Trigonal LuH2Br from first principles

The starting structure is a guess, made by putting other elements into another crystal's structure, and relaxing or resizing it with learned potentials.

Structure relaxed by r2SCAN+D3(BJ) in our DFT code. Relaxed separately: the hybrid HSE06+D3(BJ) (our DFT code) and rVV10 (our DFT code).

Computing times, on virtual CPUs of a shared AMD EPYC server
Method | k-points | One run
r2SCAN+D3(BJ) (our DFT code) | 7×7×7 | 33 s on 1 CPU
r2SCAN+D3(BJ) (VASP) | 7×7×7 | not given
rVV10 (our DFT code) | 7×7×7 | 20 s on 1 CPU
r2SCAN+rVV10 (VASP) | 7×7×7 | not given
DD-r2SCANH (VASP) | 4×4×4 | not given
HSE06+D3(BJ) (our DFT code) | 4×4×4 | 48 s on 1 CPU
One run is the wall time to compute the 8-atom cell from scratch, at fixed geometry with those k-points, plus any analysis of its bands, orbitals and charges, which differs between methods. One run of DD-r2SCANH (VASP) leaves out the run for its permittivity. Semilocal runs correct the energies, forces and stresses of HSE06+D3(BJ) (our DFT code) for a coarse k-mesh, and a single run's time leaves them out.

The formation energy's elemental references include the Br2 molecule. HSE06+D3(BJ) (our DFT code): In tests on layered crystals, this functional made a layer's own lattice about 1% too small, and put the layers about 3% too close. The HSE06+D3(BJ) k-mesh is coarse, which can put its gap about 0.05 eV off.

data_LuH2Br
_symmetry_space_group_name_H-M 'R-3m'
_symmetry_Int_Tables_number 166
_cell_length_a 3.63
_cell_length_b 3.63
_cell_length_c 30.475
_cell_angle_alpha 90
_cell_angle_beta 90
_cell_angle_gamma 120
loop_
_atom_site_label
_atom_site_fract_x
_atom_site_fract_y
_atom_site_fract_z
H1 0 0 0.1859
H2 0 0 0.4555
Br1 0 0 0.28
Lu1 0 0 0.1162

Band gap (eV): r2SCAN+D3(BJ) gives 1.82, HSE06+D3(BJ) gives 2.29, rVV10 gives 1.66
Formation energy (eV/atom): r2SCAN+D3(BJ) gives −1.286, HSE06+D3(BJ) gives −1.291, rVV10 gives −1.150
Volume per atom (Å³): r2SCAN+D3(BJ) gives 14.49, HSE06+D3(BJ) gives 14.10, rVV10 gives 14.90
Bulk modulus (GPa): HSE06+D3(BJ) gives 47, rVV10 gives 43
Harmonic-mean electron mass (m_e): r2SCAN+D3(BJ) gives 0.612, HSE06+D3(BJ) gives 0.564

In r2SCAN+D3(BJ) the gap is indirect; the valence edge is mainly H s; the conduction edge is mainly Lu d. The hybrid DD-r2SCANH in the program VASP disagrees on the band gap, giving 3.01 eV. LDA in the program VASP disagrees on the band gap, giving 0.99 eV.

At 0 K, r2SCAN+D3(BJ) finds no imaginary vibration at the zone centre.